Relaxed structures: Sc2S2Se

In Sc2S2Se, every S atom was replaced by O or Te. Each began in the structure of Sc2S2Se, and the atoms and the lattice relaxed within its symmetry.

Sc2S2Se (Immm), relaxed in MS-PBEl (VASP):
{"group": "Immm", "cell": {"a": 3.793, "b": 5.154, "c": 12.025}, "sites": [["S", "4j", 0, 0.5, 0.1919], ["Sc", "4i", 0, 0, 0.1625], ["Se", "2b", 0, 0.5, 0.5]]}

Sc2S2Se (Immm), relaxed in PBE0 (VASP):
{"group": "Immm", "cell": {"a": 3.753, "b": 5.109, "c": 11.891}, "sites": [["S", "4j", 0, 0.5, 0.1911], ["Sc", "4i", 0, 0, 0.1629], ["Se", "2b", 0, 0.5, 0.5]]}

Sc2O2Se (Immm), relaxed in PBEsol (VASP):
{"group": "Immm", "cell": {"a": 3.537, "b": 3.953, "c": 11.691}, "sites": [["O", "4j", 0, 0.5, 0.2271], ["Sc", "4i", 0, 0, 0.1721], ["Se", "2b", 0, 0.5, 0.5]]}

Sc2O2Se (Immm), relaxed in MS-PBEl (VASP):
{"group": "Immm", "cell": {"a": 3.582, "b": 4.027, "c": 11.84}, "sites": [["O", "4j", 0, 0.5, 0.2266], ["Sc", "4i", 0, 0, 0.1721], ["Se", "2b", 0, 0.5, 0.5]]}

Sc2O2Se (Immm), relaxed in PBE0 (VASP):
{"group": "Immm", "cell": {"a": 3.557, "b": 3.965, "c": 11.77}, "sites": [["O", "4j", 0, 0.5, 0.2277], ["Sc", "4i", 0, 0, 0.1721], ["Se", "2b", 0, 0.5, 0.5]]}

Sc2Te2Se (Immm), relaxed in PBEsol (VASP):
{"group": "Immm", "cell": {"a": 3.868, "b": 5.787, "c": 11.925}, "sites": [["Sc", "4i", 0, 0, 0.1561], ["Se", "2b", 0, 0.5, 0.5], ["Te", "4j", 0, 0.5, 0.1651]]}

Sc2Te2Se (Immm), relaxed in MS-PBEl (VASP):
{"group": "Immm", "cell": {"a": 3.959, "b": 5.894, "c": 12.425}, "sites": [["Sc", "4i", 0, 0, 0.1529], ["Se", "2b", 0, 0.5, 0.5], ["Te", "4j", 0, 0.5, 0.1754]]}
